Relaxed surfaces of C3Zr2Nb (P63/mmc)

Miller indices refer to the conventional cell with roughly a = 3.3 Å, c = 15.9 Å. A slab's termination, or an adsorbate's site, needn't be the most stable one. Unless it was free, the lattice is the bulk crystal's, which may come from another functional.

A (10-10) slab (24 C, 8 Nb and 16 Zr atoms), relaxed in PBEsol:
48
Lattice="3.241 0 0 0 15.9323 0 0 0 29.0338" pbc="T T F"
Nb 0 11.949 7.879
C 1.62 10.61 8.44
C 1.62 13.289 8.44
Zr 0 9.314 9.457
Zr 0 14.585 9.457
C 1.62 0.036 10.281
C 1.62 7.93 10.281
Nb 1.62 11.949 10.347
Zr 0 1.319 11.293
Zr 0 6.647 11.293
C 0 10.632 11.252
C 0 13.267 11.252
C 1.62 2.735 12.154
C 1.62 5.232 12.154
Zr 1.62 9.325 12.197
Zr 1.62 14.573 12.197
C 0 0.029 13.102
Nb 0 3.983 13.059
C 0 7.937 13.102
Nb 0 11.949 13.104
C 1.62 10.679 14.047
C 1.62 13.219 14.047
Zr 1.62 1.369 14.076
Zr 1.62 6.597 14.076
C 0 2.713 14.987
C 0 5.253 14.987
Zr 0 9.335 14.958
Zr 0 14.563 14.958
Nb 1.62 3.983 15.929
C 1.62 7.995 15.932
C 1.62 15.903 15.932
Nb 1.62 11.949 15.975
Zr 0 1.359 16.836
Zr 0 6.607 16.836
C 0 10.701 16.88
C 0 13.198 16.88
Zr 1.62 9.285 17.741
Zr 1.62 14.613 17.741
C 1.62 2.666 17.782
C 1.62 5.301 17.782
Nb 0 3.983 18.687
C 0 8.002 18.753
C 0 15.896 18.753
Zr 1.62 1.348 19.576
Zr 1.62 6.618 19.576
C 0 2.644 20.594
C 0 5.322 20.594
Nb 1.62 3.983 21.155

A (10-12) slab (24 C, 8 Nb and 16 Zr atoms), relaxed in PBEsol:
48
Lattice="3.241 0 0 0 16.8923 0 0 0 25.6096" pbc="T T F"
Zr 0 13.144 7.649
Nb 1.62 10.205 7.723
C 0 8.769 7.876
Zr 1.62 7.205 8.412
C 0 5.547 8.741
C 1.62 14.098 8.717
C 0 11.307 8.794
C 0 0.744 9.218
Zr 1.62 4.061 9.275
C 0 2.183 9.534
Nb 0 9.426 10.119
Zr 0 15.21 10.12
Zr 1.62 12.22 10.199
Nb 1.62 1.01 10.438
C 1.62 7.862 10.526
Zr 0 6.299 10.977
C 1.62 4.675 11.399
C 1.62 10.306 11.449
C 0 13.231 11.452
C 1.62 16.018 11.518
Zr 0 3.121 11.999
C 1.62 1.601 12.503
Nb 1.62 8.473 12.718
Zr 0 11.249 12.804
Zr 1.62 14.141 12.805
Nb 0 0.025 12.892
C 0 6.897 13.107
Zr 1.62 5.377 13.611
C 0 9.372 14.092
C 0 3.822 14.21
C 1.62 12.159 14.158
C 0 15.085 14.16
Zr 1.62 2.199 14.633
C 0 0.636 15.084
Nb 0 7.487 15.172
Zr 0 13.17 15.41
Zr 1.62 10.18 15.49
Nb 1.62 15.965 15.491
C 1.62 6.315 16.076
Zr 0 4.437 16.335
C 1.62 7.754 16.392
C 1.62 14.083 16.816
C 1.62 2.95 16.868
C 0 11.292 16.893
Zr 0 1.293 17.197
C 1.62 16.621 17.734
Nb 0 15.186 17.887
Zr 1.62 12.246 17.96

A (1 1 -2 12) slab (60 C, 20 Nb and 40 Zr atoms), relaxed in PBEsol:
120
Lattice="5.6135 0 0 0 25.1392 0 0 0 24.3346" pbc="T T F"
C 5.481 0.134 7.589
C 1.961 8.229 7.573
Zr 0.996 10.631 7.591
C 0.133 12.704 7.589
C 3.652 20.799 7.573
Zr 4.618 23.201 7.591
Zr 0.789 2.228 7.68
C 1.684 4.341 7.701
Nb 2.668 6.346 7.729
Zr 4.824 14.797 7.68
C 3.929 16.91 7.701
Nb 2.945 18.916 7.729
C 4.524 6.916 8.478
C 2.731 11.308 8.529
C 1.09 19.486 8.478
C 2.883 23.877 8.529
C 4.652 3.012 8.599
Zr 3.657 9.222 8.618
C 0.962 15.582 8.599
Zr 1.956 21.792 8.618
Zr 3.769 0.906 8.699
Nb 5.581 5.033 8.728
Zr 1.845 13.476 8.699
Nb 0.032 17.602 8.728
C 5.594 10.093 9.449
C 0.02 22.663 9.449
C 1.843 1.767 9.557
Nb 2.796 3.781 9.581
C 1.823 5.907 9.621
Zr 0.882 7.997 9.564
Zr 4.661 12.229 9.551
C 3.77 14.336 9.557
Nb 2.817 16.35 9.581
C 3.79 18.476 9.621
Zr 4.731 20.567 9.564
Zr 0.952 24.799 9.551
C 4.668 4.599 10.647
C 2.801 8.845 10.57
C 0.945 17.169 10.647
C 2.813 21.415 10.57
C 4.667 0.505 10.66
Nb 5.601 2.553 10.681
Zr 3.717 6.712 10.653
Zr 1.868 10.977 10.671
C 0.947 13.075 10.66
Nb 0.012 15.123 10.681
Zr 1.896 19.282 10.653
Zr 3.746 23.546 10.671
C 1.869 3.36 11.628
Zr 0.939 5.467 11.65
C 5.609 7.598 11.641
C 3.745 15.93 11.628
Zr 4.675 18.037 11.65
C 0.005 20.168 11.641
Nb 2.782 1.31 11.66
Zr 4.677 9.73 11.662
C 3.754 11.832 11.658
Nb 2.832 13.88 11.66
Zr 0.936 22.299 11.662
C 1.859 24.402 11.658
Nb 5.588 0.047 12.674
C 4.666 2.095 12.677
Zr 3.743 4.198 12.673
C 2.811 6.329 12.693
Zr 1.868 8.46 12.685
C 0.938 10.567 12.707
Nb 0.025 12.617 12.674
C 0.948 14.665 12.677
Zr 1.87 16.767 12.673
C 2.802 18.899 12.693
Zr 3.746 21.03 12.685
C 4.675 23.136 12.707
C 1.86 0.853 13.675
Zr 0.939 2.95 13.664
Zr 4.703 7.215 13.681
C 3.752 9.328 13.688
Nb 2.819 11.374 13.654
C 3.753 13.422 13.675
Zr 4.675 15.52 13.664
Zr 0.91 19.785 13.681
C 1.862 21.897 13.688
Nb 2.795 23.943 13.654
C 0.006 5.082 13.765
C 5.607 17.651 13.765
C 0.983 8.021 14.714
C 4.63 20.59 14.714
Zr 3.759 1.698 14.783
Zr 1.924 5.93 14.77
Nb 0.01 10.147 14.754
C 0.964 12.16 14.778
Zr 1.855 14.268 14.783
Zr 3.689 18.499 14.77
Nb 5.603 22.716 14.754
C 4.65 24.73 14.778
C 2.826 3.834 14.885
C 2.787 16.403 14.885
Zr 0.962 0.451 15.636
Nb 2.839 8.895 15.607
Zr 4.651 13.021 15.636
Nb 2.774 21.464 15.607
Zr 4.763 4.705 15.717
C 3.769 10.915 15.736
Zr 0.851 17.274 15.717
C 1.845 23.485 15.736
C 0.076 2.619 15.805
C 5.537 15.189 15.805
C 3.897 7.011 15.857
C 1.717 19.581 15.857
Nb 0.139 7.581 16.606
C 1.123 9.586 16.634
Nb 5.475 20.151 16.606
C 4.491 22.156 16.634
C 2.674 1.223 16.746
Zr 1.811 3.296 16.743
Zr 2.017 11.699 16.655
C 2.939 13.793 16.746
Zr 3.803 15.865 16.743
Zr 3.596 24.269 16.655
C 0.845 5.698 16.762
C 4.768 18.268 16.762

A (20-21) slab (48 C, 16 Nb and 32 Zr atoms), relaxed in PBEsol with the first 55 atoms held:
96
Lattice="3.241 0 0 1.6205 31.988 0 0 0 29.6787" pbc="T T F"
Zr 3.241 16.896 11.697
Nb 1.62 27.528 11.694
Zr 1.62 8.878 11.93
C 1.62 31.495 12.043
Zr 3.241 22.124 12.157
Nb 3.241 3.475 12.393
Zr 1.62 14.107 12.39
C 3.241 26.182 12.515
C 3.241 7.443 12.742
C 1.62 18.164 12.748
C 3.241 28.709 12.737
C 1.62 20.692 12.97
Zr 1.62 0.779 13.095
Nb 3.241 11.411 13.092
Zr 1.62 24.749 13.328
C 3.241 15.378 13.441
Zr 1.62 6.007 13.555
Nb 3.241 19.346 13.791
Zr 1.62 29.978 13.788
C 1.62 10.065 13.913
C 3.241 2.047 14.146
C 1.62 12.592 14.135
C 3.241 23.314 14.14
C 3.241 4.575 14.368
Zr 1.62 16.65 14.493
Nb 3.241 27.281 14.49
Zr 3.241 8.632 14.726
C 3.241 31.249 14.839
Zr 1.62 21.878 14.953
Nb 1.62 3.229 15.189
Zr 3.241 13.861 15.186
C 1.62 25.936 15.311
C 1.62 7.197 15.538
C 3.241 17.918 15.544
C 1.62 28.463 15.533
C 3.241 20.445 15.766
Zr 3.241 0.533 15.891
Nb 1.62 11.164 15.888
Zr 3.241 24.503 16.124
C 1.62 15.132 16.237
Zr 3.241 5.761 16.351
Nb 1.62 19.1 16.587
Zr 3.241 29.731 16.584
C 3.241 9.819 16.708
C 1.62 1.801 16.941
C 3.241 12.346 16.931
C 1.62 23.067 16.936
C 1.62 4.328 17.164
Zr 3.241 16.403 17.288
Nb 1.62 27.035 17.286
Zr 1.62 8.386 17.521
C 1.62 31.003 17.635
Zr 3.241 21.632 17.749
Nb 3.241 2.983 17.985
Zr 1.62 13.614 17.982
Nb 3.241 11.858 7.869
C 1.62 10.457 8.313
C 1.62 13.14 8.542
Zr 3.241 9.103 9.207
Nb 3.241 27.69 9.225
C 1.62 0.066 9.491
Zr 3.241 14.356 9.668
C 1.62 26.303 9.68
C 1.62 7.593 9.928
C 1.62 28.938 9.909
Zr 3.241 1.066 10.293
Nb 1.62 11.647 10.323
C 1.62 15.68 10.594
Zr 3.241 24.973 10.61
Zr 3.241 6.279 10.769
Zr 3.241 30.29 10.913
C 3.241 10.263 11.116
C 1.62 2.853 11.223
C 3.241 12.881 11.342
C 1.62 23.503 11.299
C 1.62 4.483 11.354
C 3.241 25.718 18.074
C 1.62 17.625 18.336
C 3.241 6.998 18.386
C 3.241 28.324 18.385
Zr 1.62 0.375 18.649
C 1.62 20.246 18.565
Zr 1.62 24.222 18.857
Zr 1.62 5.534 19.064
C 3.241 14.827 19.083
Zr 1.62 29.473 19.221
Nb 3.241 18.858 19.352
C 3.241 1.515 19.773
C 3.241 22.873 19.759
C 3.241 4.169 19.994
Zr 1.62 16.149 20.011
Nb 1.62 2.81 20.466
Zr 1.62 21.409 20.468
C 3.241 17.358 21.135
C 3.241 20.034 21.367
Nb 1.62 18.645 21.808

A (10-14) slab (60 C, 20 Nb and 40 Zr atoms), relaxed in PBEsol:
120
Lattice="6.4819 0 0 0 19.4906 0 0 0 27.2722" pbc="T T F"
Zr 6.423 10.676 7.667
C 1.614 16.218 8.116
C 0.026 8.568 8.39
Zr 1.603 13.889 8.474
C 1.62 17.562 8.791
C 1.507 11.47 8.876
C 1.618 1.623 8.977
C 4.861 1.609 8.98
C 1.639 4.928 8.984
C 4.842 4.925 8.987
C 4.951 11.212 8.966
C 4.853 17.739 9.05
Zr 3.253 0.039 9.068
Zr 6.465 0.05 9.061
Zr 0 3.334 9.114
Zr 3.24 3.281 9.104
Nb 0.013 6.577 9.18
Nb 3.24 6.316 9.251
Nb 3.325 16.297 9.294
Nb 6.389 16.294 9.298
C 3.27 14.172 9.771
C 6.449 14.203 9.818
Zr 4.902 9.238 9.895
Zr 1.592 9.281 9.863
Zr 3.261 12.019 10.457
Zr 6.453 12.043 10.532
C 4.886 7.021 10.563
C 1.608 7.058 10.563
C 0.004 0.044 11.262
C 3.234 0.041 11.266
C 0.002 3.346 11.337
C 3.241 3.322 11.342
Nb 1.66 4.925 11.345
C 0.014 9.782 11.316
C 3.236 9.801 11.284
Nb 4.853 14.63 11.346
Zr 1.618 1.711 11.354
Zr 4.864 1.718 11.357
Nb 4.83 4.917 11.353
Nb 1.619 14.656 11.423
C 0.018 16.263 11.394
C 3.218 16.256 11.385
Zr 1.619 17.896 11.37
Zr 4.861 17.925 11.42
Zr 0.005 7.587 12.146
Zr 3.239 7.613 12.117
C 1.623 12.546 12.089
C 4.855 12.54 12.086
C 0.003 5.399 12.857
C 3.241 5.403 12.861
Zr 1.62 10.408 12.876
Zr 4.862 10.406 12.886
Zr 0.003 0.107 13.633
Zr 3.239 0.107 13.631
C 1.624 1.738 13.639
C 4.861 1.712 13.619
Nb 3.247 3.3 13.648
Nb 6.48 3.302 13.635
C 1.626 8.174 13.637
C 4.856 8.173 13.635
Nb 0.002 13.045 13.637
Nb 3.235 13.047 13.624
C 4.858 14.609 13.633
Zr 3.243 16.24 13.641
Zr 6.479 16.24 13.639
C 1.62 17.912 13.617
C 1.621 14.635 13.654
C 4.862 17.925 13.655
Zr 1.62 5.941 14.386
Zr 4.861 5.939 14.396
C 3.241 10.943 14.411
C 6.479 10.947 14.415
Zr 6.477 8.759 15.126
C 1.627 3.806 15.186
C 4.859 3.8 15.183
Zr 3.243 8.734 15.155
Nb 4.863 1.69 15.849
C 3.264 0.091 15.887
C 6.464 0.084 15.879
Nb 1.629 1.717 15.926
Nb 1.652 11.429 15.919
Nb 4.822 11.422 15.927
C 3.241 13.025 15.931
C 6.479 13.001 15.935
Zr 1.617 14.628 15.915
Zr 4.864 14.636 15.918
Zr 1.621 17.912 15.852
Zr 4.863 17.941 15.902
C 3.246 6.546 15.989
C 6.468 6.565 15.956
C 3.248 16.305 16.006
C 6.478 16.303 16.01
Zr 0.029 4.303 16.74
C 1.596 9.326 16.709
C 4.874 9.289 16.709
Zr 3.221 4.328 16.815
Zr 1.58 7.109 17.377
Zr 4.89 7.065 17.41
C 0.033 2.143 17.455
C 3.212 2.175 17.501
Nb 3.156 0.049 17.978
Nb 0.093 0.052 17.974
Nb 3.242 10.031 18.021
Nb 6.469 9.769 18.092
Zr 0 13.013 18.158
Zr 3.242 13.066 18.168
Zr 0.017 16.296 18.211
Zr 3.229 16.308 18.204
C 1.628 18.098 18.222
C 1.53 5.135 18.306
C 1.64 11.421 18.285
C 4.843 11.419 18.288
C 1.621 14.738 18.292
C 4.864 14.724 18.295
C 4.974 4.877 18.396
C 4.862 18.275 18.481
Zr 4.879 2.458 18.798
C 6.456 7.778 18.882
C 4.868 0.129 19.156
Zr 0.059 5.671 19.606
